Relaxed crystal structures

K3SbTe3 (P213), relaxed in r2SCAN:
{"group": "P2_13", "cell": {"a": 10.458}, "sites": [["K", "4a", 0.079, 0.079, 0.079], ["K", "4a", 0.3168, 0.3168, 0.3168], ["K", "4a", 0.8235, 0.8235, 0.8235], ["Sb", "4a", 0.5294, 0.5294, 0.5294], ["Te", "12b", 0.0011, 0.2248, 0.3902]]}
